Relaxed surfaces of Pb3Te3In2I2 (Cmcm)

Miller indices refer to the conventional cell with roughly a = 4.6 Å, b = 13.1 Å, c = 24.1 Å. A slab's termination, or an adsorbate's site, needn't be the most stable one. Unless it was free, the lattice is the bulk crystal's, which may come from another functional.

A (010) slab (8 I, 8 In, 12 Pb and 12 Te atoms), relaxed in r2SCAN:
40
Lattice="4.6214 0 0 0 24.336 0 0 0 25.2969" pbc="T T F"
In 0 3.809 7.236
In 0 8.359 7.236
Te 2.311 6.084 7.586
Te 2.311 1.149 7.877
Te 2.311 11.019 7.877
Pb 0 13.072 7.953
I 2.311 15.92 8.025
I 2.311 20.584 8.025
Pb 0 23.432 7.953
Pb 0 18.252 8.262
Pb 2.311 6.084 10.501
I 0 3.723 10.571
I 0 8.445 10.571
Pb 2.311 0.901 10.89
Pb 2.311 11.267 10.89
Te 0 13.354 10.954
Te 0 23.149 10.954
Te 0 18.252 11.177
In 2.311 15.965 11.466
In 2.311 20.539 11.466
In 2.311 3.797 13.831
In 2.311 8.371 13.831
Te 0 6.084 14.119
Te 0 1.187 14.343
Te 0 10.981 14.343
Pb 2.311 13.069 14.407
Pb 2.311 23.435 14.407
I 0 15.891 14.726
I 0 20.613 14.726
Pb 2.311 18.252 14.796
Pb 0 6.084 17.034
Pb 0 0.904 17.344
I 2.311 3.752 17.272
I 2.311 8.416 17.272
Pb 0 11.264 17.344
Te 2.311 13.317 17.42
Te 2.311 23.187 17.42
Te 2.311 18.252 17.711
In 0 15.977 18.061
In 0 20.527 18.061

A (041) slab (16 I, 16 In, 24 Pb and 24 Te atoms), relaxed in r2SCAN with the first 42 atoms held:
80
Lattice="4.6214 0 0 2.3107 49.1109 0 0 0 29.7413" pbc="T T F"
Te 4.621 20.514 11.466
In 2.311 22.829 11.521
Te 4.621 15.599 11.845
Pb 2.311 45.116 11.815
Pb 2.311 13.54 12.111
In 2.311 18.295 12.131
In 2.311 35.186 12.104
Pb 2.311 39.941 12.124
I 4.621 42.777 12.071
I 4.621 10.704 12.164
Pb 2.311 8.365 12.42
Te 4.621 37.881 12.39
In 2.311 30.651 12.714
I 4.621 6.041 12.792
Te 4.621 32.967 12.769
Pb 2.311 3.292 13.491
Te 4.621 28.127 13.703
Te 4.621 1.235 13.778
Pb 2.311 26.07 13.991
I 4.621 23.322 14.689
Te 2.311 45.506 14.712
In 4.621 47.822 14.767
Pb 2.311 20.998 15.061
Te 2.311 40.592 15.091
I 4.621 18.658 15.317
In 2.311 11.067 15.35
Pb 2.311 15.822 15.37
I 2.311 35.697 15.411
Pb 4.621 38.532 15.358
In 4.621 43.288 15.378
Te 4.621 13.763 15.636
Pb 4.621 33.357 15.667
In 2.311 6.533 15.961
Te 4.621 8.848 16.015
I 2.311 31.033 16.038
Pb 4.621 28.284 16.737
Te 4.621 4.009 16.949
Te 2.311 26.228 17.025
Pb 2.311 1.952 17.237
I 2.311 48.314 17.936
Te 2.311 21.388 17.959
In 4.621 23.703 18.014
Te 2.311 27.396 7.428
Pb 4.621 25.386 7.618
I 2.311 22.457 8.11
Pb 4.621 20.17 8.571
I 2.311 17.807 8.693
In 4.621 10.204 8.868
Pb 4.621 14.948 8.914
Te 2.311 12.898 9.153
In 4.621 5.698 9.467
Te 2.311 7.986 9.53
Pb 2.311 27.355 10.415
Te 2.311 3.145 10.467
Te 4.621 25.319 10.672
Pb 4.621 1.118 10.774
I 4.621 47.387 11.308
Te 2.311 16.478 18.325
Pb 4.621 45.976 18.325
Pb 4.621 14.439 18.565
In 4.621 19.194 18.618
Pb 4.621 40.779 18.59
I 2.311 43.617 18.574
In 4.621 36.071 18.692
I 2.311 11.569 18.789
Te 2.311 38.685 18.778
Pb 4.621 9.234 18.904
Te 2.311 33.739 19.242
I 2.311 6.935 19.412
In 4.621 31.559 19.356
Pb 4.621 4.131 19.951
Te 2.311 2.092 20.262
Te 4.621 46.351 21.213
In 2.311 48.672 21.247
Te 4.621 41.375 21.545
Pb 2.311 39.325 21.731
In 2.311 44.144 21.853
I 4.621 36.488 22.011
Pb 2.311 34.081 22.176
I 4.621 31.882 22.637

A (021) slab (8 I, 8 In, 12 Pb and 12 Te atoms), relaxed in r2SCAN with the first 20 atoms held:
40
Lattice="4.6214 0 0 2.3107 25.2024 0 0 0 29.0141" pbc="T T F"
Te 4.621 11.368 11.987
In 2.311 1.154 12.055
In 2.311 9.064 12.23
Te 2.311 24.053 12.299
In 4.621 21.939 13.244
Te 2.311 19.228 13.308
Te 4.621 6.689 13.536
Pb 4.621 17.22 13.837
Pb 2.311 4.686 14.086
I 2.311 14.415 14.255
Pb 4.621 12.128 14.81
I 4.621 2.05 15.133
I 2.311 9.871 15.478
Pb 4.621 24.996 15.801
I 2.311 22.709 16.357
Pb 4.621 7.235 16.525
Pb 4.621 19.904 16.774
Te 2.311 5.233 17.075
Te 2.311 17.896 17.304
In 4.621 15.185 17.367
Te 2.31 5.153 7.415
Pb 4.621 3.186 7.861
I 2.308 0.339 8.723
Pb 2.308 23.334 9.472
I 4.616 21.004 9.906
Pb 2.313 5.498 10.384
Pb 2.311 18.199 10.485
Te 4.623 3.511 10.9
In 2.317 13.482 11.049
Te 4.619 16.196 10.989
Te 2.31 12.984 18.28
In 4.619 2.844 18.373
Te 2.31 0.55 18.619
In 4.62 10.84 18.706
Te 4.623 20.906 19.626
In 2.306 23.66 19.556
Pb 2.311 18.913 20.133
I 4.622 16.075 20.627
Pb 2.311 13.74 21.141
I 4.622 11.613 21.897
